Relaxed structures: P-6m2 NbN(10-11) on Pm-3m SrMg(111)

8 cells of NbN(10-11) on 3 of SrMg(111), with [1-210] along [10-1]; the film is strained by +0.2% and −0.1% in the plane and +0.0% along its normal. The learned potential PET-MAD placed the film on the substrate, for up to three pairs of terminations. DFT then relaxed up to 6 Å on each side of the interface, with the rest of the substrate held and the rest of the film rigid, and the same atoms of each slab alone.

The interface (15 Mg, 56 N, 56 Nb and 15 Sr atoms), relaxed in r2SCAN+rVV10:
142
Lattice="5.9101 0 0 -2.955 15.3549 0 0 0 38.4" pbc="T T F"
Sr 2.956 1.704 7.329
Sr 0.001 6.822 7.329
Sr 2.956 11.94 7.329
Mg 0.005 -0.002 8.697
Mg 2.96 5.117 8.697
Mg 0.005 10.235 8.697
Sr 0.004 3.409 9.726
Sr 2.959 8.527 9.726
Sr 0.004 13.645 9.726
Mg 2.961 1.704 10.874
Mg 0.005 6.823 10.874
Mg 2.961 11.941 10.874
Sr 2.955 5.116 12.176
Sr 0 10.235 12.176
Sr -2.955 15.353 12.176
Mg 3.077 8.639 13.242
Mg 0.011 13.531 13.227
Mg -0.018 3.465 13.287
Sr 2.868 1.417 14.295
Sr 0.215 7.099 14.287
Sr 2.993 11.98 14.652
Mg 1.997 4.426 15.596
Mg -0.008 0.087 16.265
Sr 3.521 7.062 16.619
Sr 5.085 3.236 16.691
Sr 0.074 13.857 16.895
Mg -0.764 10.094 17.262
Mg 2.15 2.176 17.544
Mg 2.186 10.088 17.505
Mg 0.584 6.245 17.628
Nb 0.664 0.662 19.437
Nb 2.208 4.567 19.419
Nb 3.721 0.71 19.46
Nb -0.825 4.572 19.517
Nb 0.704 8.414 19.477
Nb 3.672 8.395 19.494
Nb -0.789 12.236 19.517
Nb 2.195 12.306 19.457
N 2.178 2.39 19.768
N 5.134 2.403 19.8
N 0.702 6.248 19.814
N 3.651 6.248 19.841
N -0.771 10.091 19.817
N 2.183 10.115 19.788
N 0.691 13.916 19.786
N -2.245 13.894 19.87
Nb 0.709 2.852 21.327
Nb 3.651 2.855 21.339
Nb 0.712 10.547 21.348
Nb 3.654 10.55 21.345
Nb -0.773 6.705 21.361
Nb 2.178 6.695 21.353
Nb -0.771 14.383 21.355
Nb 2.181 14.378 21.359
N 2.178 4.502 21.648
N 0.706 0.67 21.658
N 3.657 0.675 21.661
N -0.773 4.509 21.676
N 0.709 8.355 21.669
N 3.655 8.354 21.672
N -0.769 12.189 21.669
N 2.179 12.192 21.655
Nb 2.181 1.174 23.265
Nb 5.137 1.174 23.264
Nb 0.705 5.005 23.265
Nb 3.658 5.006 23.267
Nb -0.773 8.853 23.269
Nb 2.182 8.851 23.268
Nb -2.251 12.687 23.271
Nb 0.705 12.689 23.271
N 0.705 2.807 23.573
N 3.658 2.807 23.576
N -0.773 6.646 23.583
N 2.181 6.645 23.58
N 0.706 10.488 23.578
N 3.659 10.487 23.578
N -0.773 14.324 23.582
N 2.182 14.325 23.581
Nb 2.182 3.317 25.171
Nb 5.137 3.317 25.171
Nb 0.704 7.156 25.171
Nb 3.659 7.156 25.171
Nb -0.773 10.995 25.171
Nb 2.182 10.995 25.171
Nb -2.251 14.833 25.171
Nb 0.704 14.833 25.171
N 2.183 1.115 25.49
N 5.138 1.115 25.49
N 0.706 4.953 25.49
N 3.661 4.953 25.49
N -0.772 8.792 25.49
N 2.183 8.792 25.49
N -2.249 12.631 25.49
N 0.706 12.631 25.49
Nb 0.705 1.627 27.078
Nb 3.66 1.627 27.078
Nb -0.773 5.466 27.078
Nb 2.182 5.466 27.078
Nb 0.705 9.305 27.078
Nb 3.66 9.305 27.078
Nb -0.773 13.143 27.078
Nb 2.183 13.143 27.078
N 2.184 3.258 27.391
N 5.139 3.258 27.391
N 0.706 7.096 27.391
N 3.661 7.096 27.391
N -0.771 10.935 27.391
N 2.184 10.935 27.391
N -2.249 14.774 27.391
N 0.706 14.774 27.391
Nb 0.706 3.763 29.003
Nb 3.661 3.763 29.003
Nb -0.772 7.602 29.003
Nb 2.183 7.602 29.003
Nb 0.706 11.44 29.003
Nb 3.661 11.44 29.003
Nb -0.772 15.279 29.003
Nb 2.183 15.279 29.003
N 0.706 1.573 29.302
N 3.661 1.573 29.302
N -0.772 5.412 29.302
N 2.183 5.412 29.302
N 0.706 9.25 29.302
N 3.661 9.25 29.302
N -0.772 13.089 29.302
N 2.184 13.089 29.302
Nb 2.186 2.127 30.881
Nb 5.141 2.127 30.881
Nb 0.708 5.965 30.881
Nb 3.663 5.965 30.881
Nb -0.769 9.804 30.881
Nb 2.186 9.804 30.881
Nb -2.247 13.643 30.881
Nb 0.708 13.643 30.881
N 0.706 3.604 31.127
N 3.661 3.604 31.127
N -0.772 7.443 31.127
N 2.183 7.443 31.127
N 0.706 11.281 31.127
N 3.661 11.281 31.127
N -0.772 15.12 31.127
N 2.183 15.12 31.127

The strained slab of P-6m2 NbN(10-11) alone (56 N and 56 Nb atoms), relaxed in r2SCAN+rVV10:
112
Lattice="5.9101 0 0 -2.955 15.3549 0 0 0 25.6" pbc="T T F"
Nb 0.743 0.721 6.966
Nb 3.698 0.721 6.966
Nb -0.735 4.559 6.966
Nb 2.221 4.559 6.966
Nb 0.743 8.398 6.966
Nb 3.698 8.398 6.966
Nb -0.735 12.237 6.966
Nb 2.221 12.237 6.966
N 2.22 2.415 7.292
N 5.175 2.415 7.292
N 0.742 6.254 7.292
N 3.697 6.254 7.292
N -0.735 10.093 7.292
N 2.22 10.093 7.292
N -2.213 13.931 7.292
N 0.742 13.931 7.292
Nb 0.743 2.881 8.825
Nb 3.698 2.881 8.825
Nb -0.735 6.72 8.825
Nb 2.221 6.72 8.825
Nb 0.743 10.558 8.825
Nb 3.698 10.558 8.825
Nb -0.735 14.397 8.825
Nb 2.221 14.397 8.825
N 0.743 0.693 9.126
N 3.698 0.693 9.126
N -0.735 4.532 9.126
N 2.22 4.532 9.126
N 0.743 8.37 9.126
N 3.698 8.37 9.126
N -0.735 12.209 9.126
N 2.22 12.209 9.126
Nb 2.22 1.18 10.743
Nb 5.175 1.179 10.743
Nb 0.743 5.018 10.743
Nb 3.698 5.018 10.743
Nb -0.735 8.857 10.743
Nb 2.22 8.857 10.743
Nb -2.213 12.696 10.743
Nb 0.743 12.696 10.743
N 0.743 2.821 11.057
N 3.698 2.821 11.057
N -0.735 6.66 11.057
N 2.22 6.66 11.057
N 0.743 10.498 11.057
N 3.698 10.498 11.057
N -0.735 14.337 11.057
N 2.22 14.337 11.057
Nb 2.22 3.328 12.647
Nb 5.175 3.328 12.647
Nb 0.742 7.166 12.647
Nb 3.697 7.166 12.647
Nb -0.735 11.005 12.647
Nb 2.22 11.005 12.647
Nb -2.213 14.844 12.647
Nb 0.742 14.844 12.647
N 2.222 1.125 12.967
N 5.177 1.125 12.967
N 0.744 4.964 12.967
N 3.699 4.964 12.967
N -0.734 8.803 12.967
N 2.222 8.803 12.967
N -2.211 12.641 12.967
N 0.744 12.641 12.967
Nb 0.743 1.638 14.554
Nb 3.698 1.638 14.554
Nb -0.734 5.476 14.554
Nb 2.221 5.476 14.554
Nb 0.743 9.315 14.554
Nb 3.698 9.315 14.554
Nb -0.734 13.154 14.554
Nb 2.221 13.154 14.554
N 2.222 3.268 14.868
N 5.177 3.268 14.868
N 0.745 7.107 14.868
N 3.7 7.107 14.868
N -0.733 10.945 14.868
N 2.222 10.945 14.868
N -2.211 14.784 14.868
N 0.745 14.784 14.868
Nb 0.744 3.773 16.479
Nb 3.7 3.773 16.479
Nb -0.733 7.612 16.479
Nb 2.222 7.612 16.479
Nb 0.744 11.451 16.479
Nb 3.699 11.451 16.479
Nb -0.733 15.29 16.479
Nb 2.222 15.29 16.479
N 0.744 1.583 16.779
N 3.699 1.583 16.779
N -0.733 5.422 16.779
N 2.222 5.422 16.779
N 0.744 9.261 16.779
N 3.699 9.261 16.779
N -0.733 13.099 16.779
N 2.222 13.099 16.779
Nb 2.224 2.137 18.357
Nb 5.179 2.137 18.357
Nb 0.747 5.976 18.357
Nb 3.702 5.976 18.357
Nb -0.731 9.815 18.357
Nb 2.224 9.815 18.357
Nb -2.209 13.653 18.357
Nb 0.747 13.653 18.357
N 0.744 3.615 18.604
N 3.699 3.615 18.604
N -0.733 7.453 18.604
N 2.222 7.453 18.604
N 0.744 11.292 18.604
N 3.699 11.292 18.604
N -0.733 15.131 18.604
N 2.222 15.131 18.604

The interface (15 Mg, 56 N, 56 Nb and 15 Sr atoms), relaxed in r2SCAN+rVV10:
142
Lattice="5.9101 0 0 -2.955 15.3549 0 0 0 38.4" pbc="T T F"
Mg 0.007 -0.001 7.186
Mg 2.962 5.118 7.186
Mg 0.007 10.236 7.186
Sr 0.007 3.409 8.021
Sr 2.962 8.528 8.021
Sr 0.007 13.646 8.021
Mg 2.962 1.701 9.036
Mg 0.007 6.819 9.036
Mg 2.962 11.938 9.036
Sr 0.002 -0.001 10.476
Sr 2.957 5.117 10.476
Sr 0.002 10.236 10.476
Mg 0.005 3.413 11.62
Mg 2.96 8.531 11.62
Mg 0.005 13.65 11.62
Sr 2.885 1.763 12.885
Sr 0.051 6.808 12.908
Sr 2.933 11.877 12.897
Mg 5.74 0.012 13.755
Mg 2.972 5.223 13.94
Mg 0.014 10.124 13.887
Sr -0.306 13.771 15.037
Sr 0.031 3.31 15.231
Sr 3.452 8.495 15.915
Mg 2.656 1.433 16.738
Mg 0.487 6.783 16.796
Sr 0.986 11.186 16.968
Sr 2.645 15.294 17.147
Sr 3.251 4.474 17.256
Mg -1.984 11.906 17.68
Nb -0.498 13.653 19.54
Nb 1.008 2.134 19.559
Nb 3.914 2.076 19.584
Nb -0.502 5.973 19.591
Nb 0.958 9.658 19.649
Nb 3.922 9.688 19.605
Nb 2.386 6.037 19.666
Nb 2.418 13.566 19.657
N 5.406 0.401 19.891
N 3.906 4.271 19.893
N -1.987 11.893 19.929
N 0.958 11.876 19.908
N 2.441 0.445 19.992
N 0.974 4.289 19.978
N -0.524 8.077 20.039
N 2.438 8.101 20.063
Nb -0.517 3.801 21.462
Nb 2.444 3.8 21.471
Nb 0.95 7.623 21.546
Nb 3.921 7.628 21.537
Nb 2.439 11.446 21.476
Nb -0.515 11.466 21.458
Nb -1.987 15.317 21.463
Nb 0.965 15.313 21.473
N 3.923 2.146 21.788
N 0.963 2.153 21.776
N -0.524 5.971 21.82
N 2.439 5.977 21.83
N 0.956 9.822 21.814
N 3.921 9.825 21.805
N 2.442 13.641 21.802
N -0.513 13.664 21.768
Nb 2.44 1.648 23.398
Nb 5.396 1.647 23.394
Nb 0.959 5.473 23.415
Nb 3.918 5.474 23.413
Nb -0.517 9.332 23.419
Nb 2.439 9.328 23.421
Nb -1.991 13.161 23.395
Nb 0.961 13.16 23.397
N 0.964 0.008 23.709
N 3.917 0.008 23.713
N -0.516 3.84 23.713
N 2.438 3.839 23.718
N 0.959 7.686 23.742
N 3.917 7.686 23.738
N -0.516 11.529 23.71
N 2.439 11.527 23.717
Nb 0.961 3.339 25.311
Nb 3.916 3.339 25.311
Nb -0.516 7.177 25.311
Nb 2.439 7.177 25.311
Nb -1.994 11.016 25.311
Nb 0.961 11.016 25.311
Nb -0.516 14.855 25.311
Nb 2.439 14.855 25.311
N 2.44 1.702 25.631
N 5.395 1.702 25.631
N 0.963 5.541 25.631
N 3.918 5.541 25.631
N -0.515 9.38 25.631
N 2.44 9.38 25.631
N -1.992 13.219 25.631
N 0.963 13.219 25.631
Nb 0.962 1.19 27.218
Nb 3.917 1.19 27.218
Nb -0.515 5.029 27.218
Nb 2.44 5.029 27.218
Nb 0.962 8.867 27.218
Nb 3.917 8.867 27.218
Nb -0.515 12.706 27.218
Nb 2.44 12.706 27.218
N 0.963 3.398 27.531
N 3.918 3.398 27.531
N -0.514 7.237 27.531
N 2.441 7.237 27.531
N -1.992 11.076 27.531
N 0.963 11.076 27.531
N -0.514 14.914 27.531
N 2.441 14.914 27.531
Nb -0.514 2.893 29.143
Nb 2.441 2.893 29.143
Nb 0.963 6.732 29.143
Nb 3.918 6.732 29.143
Nb -0.514 10.57 29.143
Nb 2.441 10.57 29.143
Nb -1.992 14.409 29.143
Nb 0.963 14.409 29.143
N 0.963 1.244 29.442
N 3.918 1.244 29.442
N -0.514 5.083 29.442
N 2.441 5.083 29.442
N 0.963 8.922 29.442
N 3.918 8.922 29.442
N -0.514 12.761 29.442
N 2.441 12.761 29.442
Nb 2.443 0.69 31.021
Nb 5.398 0.69 31.021
Nb 0.965 4.529 31.021
Nb 3.92 4.529 31.021
Nb -0.512 8.368 31.021
Nb 2.443 8.368 31.021
Nb -1.99 12.206 31.021
Nb 0.965 12.206 31.021
N -0.514 3.052 31.267
N 2.441 3.052 31.267
N 0.963 6.891 31.267
N 3.918 6.891 31.267
N -0.515 10.729 31.267
N 2.441 10.729 31.267
N -1.992 14.568 31.267
N 0.963 14.568 31.267
